Relaxed surfaces of UPt3 (I4/mmm)

Miller indices refer to the conventional cell with roughly a = 4.1 Å, c = 8.7 Å. A slab's termination, or an adsorbate's site, needn't be the most stable one. Unless it was free, the lattice is the bulk crystal's, which may come from another functional.

A (112) slab with H added as an adsorbate (1 H, 9 Pt and 3 U atoms, net moment 5.3 μB), relaxed in RPBE with the first 8 atoms held:
13
Lattice="5.1872 0 0 0 5.8584 0 0 0 20.2549" pbc="T T F"
U 1.767 2.929 6.419
Pt 1.694 0 6.458
Pt 4.368 1.415 6.591
Pt 4.368 4.443 6.591
U 0 0 8.877
Pt 2.594 1.483 8.877
Pt 0 2.929 8.877
Pt 2.594 4.375 8.877
Pt 0.866 1.388 11.202
Pt 0.834 4.411 11.159
U 3.403 2.949 11.322
Pt 3.448 5.817 11.352
H 4.727 0.854 12.288

A (112) slab with H added as an adsorbate (1 H, 9 Pt and 3 U atoms, net moment 5.3 μB), relaxed in RPBE with the first 8 atoms held:
13
Lattice="5.1872 0 0 0 5.8584 0 0 0 20.2549" pbc="T T F"
U 1.767 2.929 6.419
Pt 1.694 0 6.458
Pt 4.368 1.415 6.591
Pt 4.368 4.443 6.591
U 0 0 8.877
Pt 2.594 1.483 8.877
Pt 0 2.929 8.877
Pt 2.594 4.375 8.877
Pt 0.791 1.417 11.201
Pt 0.791 4.441 11.201
U 3.346 2.929 11.299
Pt 3.396 0 11.364
H 4.928 0 12.217

A (112) slab with CO added as an adsorbate (1 C, 1 O, 9 Pt and 3 U atoms, net moment 5.4 μB), relaxed in RPBE with the first 8 atoms held:
14
Lattice="5.1872 0 0 0 5.8584 0 0 0 20.2549" pbc="T T F"
U 1.767 2.929 6.419
Pt 1.694 0 6.458
Pt 4.368 1.415 6.591
Pt 4.368 4.443 6.591
U 0 0 8.877
Pt 2.594 1.483 8.877
Pt 0 2.929 8.877
Pt 2.594 4.375 8.877
Pt 0.778 1.407 11.276
U 3.313 2.932 11.307
Pt 0.774 4.455 11.277
Pt 3.399 0.003 11.36
C 5.077 0.006 12.671
O 5.087 0.005 13.873

A (112) slab with CO added as an adsorbate (1 C, 1 O, 9 Pt and 3 U atoms, net moment 5.3 μB), relaxed in RPBE with the first 8 atoms held:
14
Lattice="5.1872 0 0 0 5.8584 0 0 0 20.2549" pbc="T T F"
U 1.767 2.929 6.419
Pt 1.694 0 6.458
Pt 4.368 1.415 6.591
Pt 4.368 4.443 6.591
U 0 0 8.877
Pt 2.594 1.483 8.877
Pt 0 2.929 8.877
Pt 2.594 4.375 8.877
Pt 3.459 0 11.177
Pt 0.811 1.43 11.342
U 3.409 2.929 11.334
Pt 0.811 4.428 11.342
C 0.813 0 12.821
O 0.836 0 14.008

A (112) slab with CO added as an adsorbate (1 C, 1 O, 9 Pt and 3 U atoms, net moment 5.2 μB), relaxed in RPBE with the first 8 atoms held:
14
Lattice="5.1872 0 0 0 5.8584 0 0 0 20.2549" pbc="T T F"
U 1.767 2.929 6.419
Pt 1.694 0 6.458
Pt 4.368 1.415 6.591
Pt 4.368 4.443 6.591
U 0 0 8.877
Pt 2.594 1.483 8.877
Pt 0 2.929 8.877
Pt 2.594 4.375 8.877
Pt 0.846 1.266 11.132
Pt 3.549 5.789 11.234
U 3.498 2.807 11.303
Pt 0.967 4.279 11.44
C 1.001 4.144 13.319
O 0.945 4.169 14.481

A (112) slab (9 Pt and 3 U atoms, net moment 5 μB), relaxed in RPBE with the first 8 atoms held:
12
Lattice="5.1872 0 0 0 5.8584 0 0 0 20.2549" pbc="T T F"
U 1.767 2.929 6.419
Pt 1.694 0 6.458
Pt 4.368 1.415 6.591
Pt 4.368 4.443 6.591
U 0 0 8.877
Pt 2.594 1.483 8.877
Pt 0 2.929 8.877
Pt 2.594 4.375 8.877
Pt 0.798 1.406 11.169
Pt 0.798 4.444 11.169
U 3.404 2.927 11.327
Pt 3.468 5.856 11.29
